Relaxed structures from a DFT study of GaMe3 adsorbed on hydroxylated anatase TiO2(001), with 4.7 terminal OH per nm²

They can include metastable forms and reference structures, such as a clean host or a free molecule. Learned potentials proposed many of the starting structures, and made any amorphous part.

A slab (C3GaH21O78Ti36), relaxed in r2SCAN+rVV10 with the first 63 atoms held:
139
Lattice="11.3252 0 0 0 11.3252 0 0 0 33" pbc="T T F"
H 8.209 0.358 5
H 1.219 0.565 5.51
H 5.074 3.08 5.616
O 7.602 0.597 5.709
H 11.316 2.146 5.725
O 0.296 0.587 5.818
O 3.492 0.589 5.821
H 3.692 1.567 5.768
H 7.426 2.144 5.76
O 11.254 3.138 5.788
O 4.137 3.077 5.883
O 7.269 3.125 5.881
O 0.017 5.879 6.621
O 3.733 5.895 6.627
O 7.56 5.909 6.598
O 11.28 9.149 6.622
O 3.805 9.166 6.598
O 7.571 9.197 6.658
Ti 11.31 4.165 7.205
Ti 3.755 10.856 7.22
Ti 7.536 10.867 7.233
Ti 3.772 4.221 7.28
Ti 7.527 4.213 7.252
Ti 11.322 10.812 7.269
Ti -0.001 7.499 7.414
Ti 3.772 7.538 7.405
Ti 7.549 7.511 7.417
O 9.453 11.131 7.65
O 5.666 11.151 7.643
O 1.909 3.917 7.657
O 9.411 4.004 7.693
O 5.644 4.198 7.778
O 5.663 7.532 7.775
O 9.434 7.519 7.785
O 1.884 7.566 7.78
O 1.871 10.9 7.752
O 3.765 3.738 9.233
O 7.541 3.722 9.218
O 11.323 3.737 9.187
O 7.551 11.246 9.197
O 11.315 11.25 9.237
O 3.781 11.277 9.204
O 3.774 7.502 9.328
O 7.546 7.479 9.333
O 11.324 7.494 9.337
Ti 1.874 3.714 9.639
Ti 9.431 3.734 9.633
Ti 5.655 11.305 9.639
Ti 9.438 11.298 9.65
Ti 5.659 3.75 9.663
Ti 1.887 7.501 9.727
Ti 5.658 7.518 9.728
Ti 9.437 7.51 9.728
Ti 1.89 11.271 9.658
O 1.877 1.839 10.058
O 5.665 1.846 10.059
O 9.434 1.844 10.06
O 1.883 5.615 10.093
O 5.657 5.631 10.125
O 9.435 5.617 10.103
O 1.894 9.389 10.119
O 5.66 9.404 10.093
O 9.427 9.398 10.096
O 1.874 11.285 11.645
O 5.662 11.295 11.628
O 9.434 11.293 11.637
O 1.879 3.715 11.673
O 5.663 3.724 11.691
O 9.427 3.723 11.678
O 1.885 7.504 11.685
O 5.656 7.522 11.688
O 9.431 7.511 11.682
Ti 1.877 9.404 12.037
Ti 5.662 9.417 12.027
Ti 9.43 9.415 12.028
Ti 1.871 1.844 12.098
Ti 5.667 1.85 12.101
Ti 9.43 1.866 12.096
Ti 1.878 5.595 12.108
Ti 5.667 5.602 12.117
Ti 9.434 5.604 12.122
O 3.769 9.407 12.428
O 7.545 9.386 12.426
O 11.318 9.371 12.43
O 3.77 1.815 12.53
O 7.551 1.806 12.534
O 11.309 1.816 12.532
O -0.001 5.591 12.548
O 3.773 5.611 12.531
O 7.543 5.604 12.558
O 1.874 1.621 14.046
O 1.899 5.923 14.039
O 9.439 5.92 14.044
O 1.882 9.464 13.992
O 5.656 9.453 13.979
O 9.429 9.451 13.981
O 5.662 1.655 14.056
O 9.43 1.716 14.087
O 5.641 5.888 14.065
Ti 3.77 9.44 14.335
Ti 7.544 9.402 14.346
Ti 11.316 9.4 14.347
Ti 3.769 1.432 14.493
Ti 7.551 1.423 14.529
Ti 11.308 1.421 14.52
Ti 3.776 6.118 14.478
Ti 7.552 6.071 14.535
Ti 11.323 6.073 14.524
O 0.004 7.791 15.14
O 3.759 7.79 15.109
O 7.535 7.794 15.139
O 3.788 11.09 15.124
O 7.535 11.084 15.121
O 11.305 11.084 15.11
H 3.786 3.498 15.94
O 0.042 5.017 15.919
O 3.738 5.014 15.949
O 7.564 5.016 15.922
O 0.078 2.448 16.044
O 7.494 2.449 16.048
O 3.734 2.489 15.974
H 0.029 4.028 16.049
H 7.561 4.027 16.052
H 3.143 5.198 16.69
H 0.578 2.081 16.79
H 7 2.126 16.819
H 1.891 0.192 16.909
H 5.651 0.811 17.61
C 2.056 0.562 17.924
Ga 3.416 2.003 18.024
H 1.924 4.141 18.027
H 1.089 0.855 18.348
C 5.302 1.513 18.375
H 5.922 2.417 18.378
H 2.394 11.028 18.509
C 2.76 3.772 18.632
H 3.549 4.529 18.66
H 5.445 1.027 19.343
H 2.375 3.685 19.652

A slab (C3GaH21O78Ti36), relaxed in r2SCAN+rVV10 with the first 63 atoms held:
139
Lattice="11.3252 0 0 0 11.3252 0 0 0 33" pbc="T T F"
H 8.209 0.358 5
H 1.219 0.565 5.51
H 5.074 3.08 5.616
O 7.602 0.597 5.709
H 11.316 2.146 5.725
O 0.296 0.587 5.818
O 3.492 0.589 5.821
H 3.692 1.567 5.768
H 7.426 2.144 5.76
O 11.254 3.138 5.788
O 4.137 3.077 5.883
O 7.269 3.125 5.881
O 0.017 5.879 6.621
O 3.733 5.895 6.627
O 7.56 5.909 6.598
O 11.28 9.149 6.622
O 3.805 9.166 6.598
O 7.571 9.197 6.658
Ti 11.31 4.165 7.205
Ti 3.755 10.856 7.22
Ti 7.536 10.867 7.233
Ti 3.772 4.221 7.28
Ti 7.527 4.213 7.252
Ti 11.322 10.812 7.269
Ti -0.001 7.499 7.414
Ti 3.772 7.538 7.405
Ti 7.549 7.511 7.417
O 9.453 11.131 7.65
O 5.666 11.151 7.643
O 1.909 3.917 7.657
O 9.411 4.004 7.693
O 5.644 4.198 7.778
O 5.663 7.532 7.775
O 9.434 7.519 7.785
O 1.884 7.566 7.78
O 1.871 10.9 7.752
O 3.765 3.738 9.233
O 7.541 3.722 9.218
O 11.323 3.737 9.187
O 7.551 11.246 9.197
O 11.315 11.25 9.237
O 3.781 11.277 9.204
O 3.774 7.502 9.328
O 7.546 7.479 9.333
O 11.324 7.494 9.337
Ti 1.874 3.714 9.639
Ti 9.431 3.734 9.633
Ti 5.655 11.305 9.639
Ti 9.438 11.298 9.65
Ti 5.659 3.75 9.663
Ti 1.887 7.501 9.727
Ti 5.658 7.518 9.728
Ti 9.437 7.51 9.728
Ti 1.89 11.271 9.658
O 1.877 1.839 10.058
O 5.665 1.846 10.059
O 9.434 1.844 10.06
O 1.883 5.615 10.093
O 5.657 5.631 10.125
O 9.435 5.617 10.103
O 1.894 9.389 10.119
O 5.66 9.404 10.093
O 9.427 9.398 10.096
O 5.664 11.291 11.621
O 9.431 11.292 11.637
O 1.877 3.72 11.673
O 5.666 3.723 11.692
O 9.427 3.723 11.678
O 1.877 7.511 11.668
O 5.656 7.517 11.696
O 9.436 7.507 11.687
O 1.884 11.289 11.653
Ti 1.88 9.41 12.037
Ti 5.66 9.413 12.029
Ti 9.432 9.414 12.029
Ti 5.672 1.84 12.099
Ti 1.881 1.855 12.106
Ti 9.434 1.863 12.098
Ti 1.872 5.609 12.092
Ti 5.663 5.593 12.12
Ti 9.43 5.599 12.124
O 3.771 9.398 12.431
O 7.546 9.38 12.424
O 11.32 9.382 12.431
O 3.773 1.821 12.533
O 7.557 1.815 12.529
O 11.317 1.809 12.537
O 3.769 5.615 12.521
O 11.318 5.586 12.54
O 7.538 5.613 12.571
O 5.673 1.573 14.032
O 1.887 6.05 13.984
O 1.882 9.416 13.992
O 9.433 9.444 13.98
O 5.66 9.478 13.98
O 1.883 1.69 14.07
O 9.433 1.706 14.084
O 5.623 5.806 14.099
O 9.446 5.866 14.066
Ti 3.771 9.426 14.343
Ti 7.545 9.388 14.342
Ti 11.319 9.399 14.348
Ti 3.779 1.428 14.5
Ti 7.558 1.403 14.523
Ti 11.316 1.426 14.525
Ti 7.548 6.039 14.549
Ti 0.003 6.083 14.508
Ti 3.764 6.107 14.463
O 3.806 7.784 15.113
O 7.527 7.767 15.12
O 11.297 7.788 15.146
O 0.013 11.085 15.109
O 3.734 11.084 15.121
O 7.572 11.065 15.114
O 0.232 5 15.885
O 3.411 4.957 15.863
O 7.569 4.997 15.95
O 7.435 2.425 16.043
O 3.902 2.477 15.978
H 3.785 3.481 15.958
H 0.083 4.019 16.017
O 0.009 2.45 16.05
H 7.534 4.01 16.081
H 2.48 4.98 16.148
H 0.456 2.095 16.837
H 6.903 2.075 16.774
H 5.617 0.099 16.915
H 1.909 0.767 17.456
C 5.485 0.486 17.928
Ga 4.129 1.933 18.043
H 5.551 4.094 18.086
H 6.466 0.778 18.317
C 2.227 1.413 18.281
H 1.61 2.318 18.323
H 5.159 10.965 18.538
C 4.734 3.693 18.692
H 3.935 4.437 18.7
H 2.047 0.864 19.207
H 5.108 3.598 19.715

A slab (C3GaH21O78Ti36), relaxed in r2SCAN+rVV10 with the first 63 atoms held:
139
Lattice="11.3252 0 0 0 11.3252 0 0 0 33" pbc="T T F"
H 8.209 0.358 5
H 1.219 0.565 5.51
H 5.074 3.08 5.616
O 7.602 0.597 5.709
H 11.316 2.146 5.725
O 0.296 0.587 5.818
O 3.492 0.589 5.821
H 3.692 1.567 5.768
H 7.426 2.144 5.76
O 11.254 3.138 5.788
O 4.137 3.077 5.883
O 7.269 3.125 5.881
O 0.017 5.879 6.621
O 3.733 5.895 6.627
O 7.56 5.909 6.598
O 11.28 9.149 6.622
O 3.805 9.166 6.598
O 7.571 9.197 6.658
Ti 11.31 4.165 7.205
Ti 3.755 10.856 7.22
Ti 7.536 10.867 7.233
Ti 3.772 4.221 7.28
Ti 7.527 4.213 7.252
Ti 11.322 10.812 7.269
Ti -0.001 7.499 7.414
Ti 3.772 7.538 7.405
Ti 7.549 7.511 7.417
O 9.453 11.131 7.65
O 5.666 11.151 7.643
O 1.909 3.917 7.657
O 9.411 4.004 7.693
O 5.644 4.198 7.778
O 5.663 7.532 7.775
O 9.434 7.519 7.785
O 1.884 7.566 7.78
O 1.871 10.9 7.752
O 3.765 3.738 9.233
O 7.541 3.722 9.218
O 11.323 3.737 9.187
O 7.551 11.246 9.197
O 11.315 11.25 9.237
O 3.781 11.277 9.204
O 3.774 7.502 9.328
O 7.546 7.479 9.333
O 11.324 7.494 9.337
Ti 1.874 3.714 9.639
Ti 9.431 3.734 9.633
Ti 5.655 11.305 9.639
Ti 9.438 11.298 9.65
Ti 5.659 3.75 9.663
Ti 1.887 7.501 9.727
Ti 5.658 7.518 9.728
Ti 9.437 7.51 9.728
Ti 1.89 11.271 9.658
O 1.877 1.839 10.058
O 5.665 1.846 10.059
O 9.434 1.844 10.06
O 1.883 5.615 10.093
O 5.657 5.631 10.125
O 9.435 5.617 10.103
O 1.894 9.389 10.119
O 5.66 9.404 10.093
O 9.427 9.398 10.096
O 1.886 11.292 11.648
O 5.652 11.29 11.614
O 9.43 11.294 11.635
O 1.868 3.718 11.67
O 5.661 3.723 11.694
O 9.44 3.724 11.68
O 1.891 7.506 11.691
O 5.654 7.521 11.692
O 9.429 7.513 11.682
Ti 1.886 9.407 12.038
Ti 5.655 9.412 12.03
Ti 9.423 9.414 12.026
Ti 1.887 1.849 12.102
Ti 5.654 1.838 12.088
Ti 9.428 1.864 12.093
Ti 1.89 5.594 12.111
Ti 5.663 5.597 12.124
Ti 9.429 5.603 12.118
O 3.769 9.424 12.435
O 7.541 9.405 12.427
O 11.318 9.404 12.423
O 3.764 1.839 12.534
O 7.552 1.814 12.509
O 11.312 1.806 12.541
O 0.002 5.618 12.542
O 3.773 5.614 12.542
O 7.545 5.609 12.558
O 5.671 1.502 14.002
O 9.448 5.907 14.045
O 5.653 9.439 13.985
O 9.433 9.415 13.977
O 1.877 9.455 13.988
O 1.875 1.667 14.07
O 9.415 1.696 14.086
O 1.891 5.856 14.058
O 5.646 5.851 14.08
Ti 11.315 9.421 14.33
Ti 3.769 9.438 14.353
Ti 7.542 9.395 14.351
Ti 0.002 1.431 14.505
Ti 3.781 1.424 14.519
Ti 7.547 1.387 14.483
Ti 0 6.093 14.5
Ti 3.778 6.09 14.518
Ti 7.554 6.066 14.542
O 0.028 7.78 15.098
O 3.743 7.767 15.111
O 7.532 7.778 15.141
O 7.572 11.053 15.128
O 11.286 11.093 15.109
O 3.753 11.058 15.158
O 3.958 2.493 15.908
O 7.298 2.485 15.945
O 0.005 2.537 15.976
H 3.868 3.487 16.007
H 7.576 4.045 16.026
H 0.04 4.067 15.974
O 3.745 5.038 16.016
O 7.617 5.038 15.957
O 0 5.074 15.995
H 6.411 2.434 16.335
H 10.843 2.35 16.791
H 3.251 5.326 16.805
H 9.134 7.07 17.303
H 2.115 6.556 17.71
H 10.526 8.085 17.728
H 9.468 3.573 17.932
C 9.959 7.195 18.007
Ga 11.089 5.588 18.079
H 2.221 4.842 18.272
C 1.713 5.804 18.4
C 10.268 3.865 18.621
H 11.002 3.057 18.704
H 9.519 7.374 18.992
H 1.943 6.152 19.409
H 9.801 3.962 19.604

A slab (C3GaH21O78Ti36), relaxed in r2SCAN+rVV10 with the first 63 atoms held:
139
Lattice="11.3252 0 0 0 11.3252 0 0 0 33" pbc="T T F"
H 8.209 0.358 5
H 1.219 0.565 5.51
H 5.074 3.08 5.616
O 7.602 0.597 5.709
H 11.316 2.146 5.725
O 0.296 0.587 5.818
O 3.492 0.589 5.821
H 3.692 1.567 5.768
H 7.426 2.144 5.76
O 11.254 3.138 5.788
O 4.137 3.077 5.883
O 7.269 3.125 5.881
O 0.017 5.879 6.621
O 3.733 5.895 6.627
O 7.56 5.909 6.598
O 11.28 9.149 6.622
O 3.805 9.166 6.598
O 7.571 9.197 6.658
Ti 11.31 4.165 7.205
Ti 3.755 10.856 7.22
Ti 7.536 10.867 7.233
Ti 3.772 4.221 7.28
Ti 7.527 4.213 7.252
Ti 11.322 10.812 7.269
Ti -0.001 7.499 7.414
Ti 3.772 7.538 7.405
Ti 7.549 7.511 7.417
O 9.453 11.131 7.65
O 5.666 11.151 7.643
O 1.909 3.917 7.657
O 9.411 4.004 7.693
O 5.644 4.198 7.778
O 5.663 7.532 7.775
O 9.434 7.519 7.785
O 1.884 7.566 7.78
O 1.871 10.9 7.752
O 3.765 3.738 9.233
O 7.541 3.722 9.218
O 11.323 3.737 9.187
O 7.551 11.246 9.197
O 11.315 11.25 9.237
O 3.781 11.277 9.204
O 3.774 7.502 9.328
O 7.546 7.479 9.333
O 11.324 7.494 9.337
Ti 1.874 3.714 9.639
Ti 9.431 3.734 9.633
Ti 5.655 11.305 9.639
Ti 9.438 11.298 9.65
Ti 5.659 3.75 9.663
Ti 1.887 7.501 9.727
Ti 5.658 7.518 9.728
Ti 9.437 7.51 9.728
Ti 1.89 11.271 9.658
O 1.877 1.839 10.058
O 5.665 1.846 10.059
O 9.434 1.844 10.06
O 1.883 5.615 10.093
O 5.657 5.631 10.125
O 9.435 5.617 10.103
O 1.894 9.389 10.119
O 5.66 9.404 10.093
O 9.427 9.398 10.096
O 1.886 11.292 11.649
O 5.652 11.29 11.614
O 9.43 11.294 11.636
O 1.869 3.718 11.67
O 5.662 3.724 11.694
O 9.441 3.724 11.68
O 1.892 7.506 11.691
O 5.654 7.521 11.692
O 9.43 7.513 11.682
Ti 1.887 9.408 12.037
Ti 5.656 9.412 12.03
Ti 9.424 9.414 12.026
Ti 1.887 1.85 12.102
Ti 5.655 1.838 12.088
Ti 9.428 1.864 12.093
Ti 1.891 5.594 12.111
Ti 5.663 5.596 12.124
Ti 9.43 5.603 12.118
O 3.77 9.425 12.435
O 7.542 9.406 12.427
O 11.319 9.404 12.422
O 3.765 1.84 12.534
O 7.553 1.815 12.51
O 11.313 1.807 12.541
O 0.003 5.619 12.541
O 3.774 5.614 12.542
O 7.546 5.61 12.558
O 5.672 1.5 14.001
O 9.449 5.905 14.045
O 5.654 9.439 13.985
O 9.434 9.414 13.977
O 1.877 9.455 13.988
O 1.876 1.667 14.07
O 9.415 1.696 14.087
O 5.646 5.85 14.08
O 1.892 5.855 14.058
Ti 11.315 9.421 14.329
Ti 3.769 9.438 14.353
Ti 7.542 9.394 14.351
Ti 0.003 1.431 14.506
Ti 3.782 1.424 14.519
Ti 7.548 1.387 14.483
Ti 0.001 6.093 14.5
Ti 3.779 6.089 14.517
Ti 7.555 6.065 14.543
O 0.029 7.78 15.097
O 3.743 7.766 15.111
O 7.533 7.777 15.141
O 7.573 11.052 15.129
O 11.287 11.093 15.108
O 3.753 11.057 15.159
O 3.961 2.493 15.906
O 7.296 2.484 15.945
O 0.005 2.536 15.977
H 3.873 3.487 16.004
H 7.572 4.045 16.028
H 0.044 4.068 15.976
O 3.747 5.037 16.016
O 7.617 5.038 15.957
O 0.004 5.075 15.996
H 6.408 2.429 16.334
H 10.845 2.348 16.794
H 3.25 5.324 16.804
H 9.155 7.085 17.29
H 2.121 6.549 17.711
H 10.545 8.092 17.738
H 9.47 3.581 17.92
C 9.972 7.202 18.005
Ga 11.094 5.59 18.08
H 2.224 4.834 18.272
C 1.719 5.798 18.401
C 10.263 3.87 18.618
H 10.994 3.06 18.71
H 9.519 7.377 18.985
H 1.951 6.144 19.41
H 9.786 3.969 19.596

A slab (C3GaH21O78Ti36), relaxed in r2SCAN+rVV10 with the first 63 atoms held:
139
Lattice="11.3252 0 0 0 11.3252 0 0 0 33" pbc="T T F"
H 8.209 0.358 5
H 1.219 0.565 5.51
H 5.074 3.08 5.616
O 7.602 0.597 5.709
H 11.316 2.146 5.725
O 0.296 0.587 5.818
O 3.492 0.589 5.821
H 3.692 1.567 5.768
H 7.426 2.144 5.76
O 11.254 3.138 5.788
O 4.137 3.077 5.883
O 7.269 3.125 5.881
O 0.017 5.879 6.621
O 3.733 5.895 6.627
O 7.56 5.909 6.598
O 11.28 9.149 6.622
O 3.805 9.166 6.598
O 7.571 9.197 6.658
Ti 11.31 4.165 7.205
Ti 3.755 10.856 7.22
Ti 7.536 10.867 7.233
Ti 3.772 4.221 7.28
Ti 7.527 4.213 7.252
Ti 11.322 10.812 7.269
Ti -0.001 7.499 7.414
Ti 3.772 7.538 7.405
Ti 7.549 7.511 7.417
O 9.453 11.131 7.65
O 5.666 11.151 7.643
O 1.909 3.917 7.657
O 9.411 4.004 7.693
O 5.644 4.198 7.778
O 5.663 7.532 7.775
O 9.434 7.519 7.785
O 1.884 7.566 7.78
O 1.871 10.9 7.752
O 3.765 3.738 9.233
O 7.541 3.722 9.218
O 11.323 3.737 9.187
O 7.551 11.246 9.197
O 11.315 11.25 9.237
O 3.781 11.277 9.204
O 3.774 7.502 9.328
O 7.546 7.479 9.333
O 11.324 7.494 9.337
Ti 1.874 3.714 9.639
Ti 9.431 3.734 9.633
Ti 5.655 11.305 9.639
Ti 9.438 11.298 9.65
Ti 5.659 3.75 9.663
Ti 1.887 7.501 9.727
Ti 5.658 7.518 9.728
Ti 9.437 7.51 9.728
Ti 1.89 11.271 9.658
O 1.877 1.839 10.058
O 5.665 1.846 10.059
O 9.434 1.844 10.06
O 1.883 5.615 10.093
O 5.657 5.631 10.125
O 9.435 5.617 10.103
O 1.894 9.389 10.119
O 5.66 9.404 10.093
O 9.427 9.398 10.096
O 1.886 11.293 11.648
O 5.64 11.287 11.608
O 9.439 11.296 11.634
O 1.874 3.717 11.672
O 5.669 3.722 11.693
O 9.427 3.722 11.678
O 1.871 7.513 11.679
O 5.662 7.518 11.697
O 9.436 7.511 11.689
Ti 1.878 9.411 12.043
Ti 5.652 9.409 12.032
Ti 9.427 9.413 12.03
Ti 5.653 1.832 12.082
Ti 1.89 1.851 12.103
Ti 9.427 1.863 12.094
Ti 1.883 5.602 12.095
Ti 5.668 5.59 12.124
Ti 9.433 5.599 12.125
O 3.762 9.404 12.438
O 7.542 9.413 12.424
O 11.317 9.406 12.441
O 3.763 1.85 12.534
O 7.553 1.811 12.507
O 3.78 5.622 12.522
O 11.323 5.584 12.532
O 11.315 1.812 12.553
O 7.542 5.618 12.573
O 5.67 1.451 13.978
O 1.899 5.979 13.993
O 9.431 9.441 13.978
O 1.869 9.495 14.001
O 5.655 9.461 13.979
O 1.88 1.647 14.08
O 9.414 1.686 14.091
O 5.632 5.794 14.113
O 9.453 5.864 14.064
Ti 7.538 9.404 14.348
Ti 3.765 9.439 14.356
Ti 11.309 9.42 14.359
Ti 0.001 1.433 14.511
Ti 3.791 1.416 14.518
Ti 7.54 1.384 14.478
Ti 0.013 6.077 14.499
Ti 3.774 6.098 14.482
Ti 7.559 6.055 14.558
O 0.018 7.79 15.083
O 3.775 7.78 15.106
O 7.53 7.775 15.121
O 7.578 11.053 15.145
O 3.771 11.062 15.166
O 11.255 11.103 15.209
O 4.044 2.496 15.899
O 7.205 2.506 15.898
O 3.455 4.988 15.923
O 0.224 5.073 15.937
O 0.012 2.536 15.969
H 3.852 3.477 15.974
H 0.119 4.083 16.021
O 7.615 5.052 15.994
H 7.552 4.062 16.055
H 6.277 2.491 16.195
H 2.534 5.016 16.235
H 10.881 2.195 16.76
H 9.317 8.998 16.836
H 9.05 1.273 17.322
H 2.174 10.172 17.415
H 2.034 0.609 17.463
H 10.762 8.247 17.518
C 10.098 9.107 17.591
Ga 11.02 10.848 17.577
C 1.627 11.004 17.864
C 9.807 1.02 18.068
H 10.281 1.941 18.427
H 9.589 9.061 18.56
H 9.247 0.639 18.928
H 1.837 10.99 18.938
